Relaxed crystal structures

AgSbN2 (I-42d), relaxed in r2SCAN:
{"group": "I-42d", "cell": {"a": 5.24, "c": 8.99}, "sites": [["Ag", "4a", 0, 0, 0], ["Sb", "4b", 0, 0, 0.5], ["N", "8d", 0.3098, 0.25, 0.125]]}

AuSbN2 (I-42d), relaxed in r2SCAN:
{"group": "I-42d", "cell": {"a": 5.197, "c": 9.203}, "sites": [["Au", "4a", 0, 0, 0], ["Sb", "4b", 0, 0, 0.5], ["N", "8d", 0.3059, 0.25, 0.125]]}

AuPN2 (I-42d), relaxed in r2SCAN:
{"group": "I-42d", "cell": {"a": 4.848, "c": 7.625}, "sites": [["Au", "4a", 0, 0, 0], ["P", "4b", 0, 0, 0.5], ["N", "8d", 0.3819, 0.25, 0.125]]}

AuPN2 (Fdd2), relaxed in r2SCAN:
{"group": "Fdd2", "cell": {"a": 6.629, "b": 7.09, "c": 7.687}, "sites": [["Au", "8a", 0, 0, 0.025], ["P", "8a", 0, 0, 0.4953], ["N", "16b", 0.3136, 0.9307, 0.1215]]}

AuAsN2 (I-42d), relaxed in r2SCAN:
{"group": "I-42d", "cell": {"a": 5.029, "c": 8.215}, "sites": [["Au", "4a", 0, 0, 0], ["As", "4b", 0, 0, 0.5], ["N", "8d", 0.3423, 0.25, 0.125]]}

AgTaN2 (I-42d), relaxed in r2SCAN:
{"group": "I-42d", "cell": {"a": 5.074, "c": 9.249}, "sites": [["Ag", "4a", 0, 0, 0], ["Ta", "4b", 0, 0, 0.5], ["N", "8d", 0.3217, 0.25, 0.125]]}

AgVN2 (I-42d), relaxed in r2SCAN:
{"group": "I-42d", "cell": {"a": 4.887, "c": 8.619}, "sites": [["Ag", "4a", 0, 0, 0], ["V", "4b", 0, 0, 0.5], ["N", "8d", 0.3387, 0.25, 0.125]]}
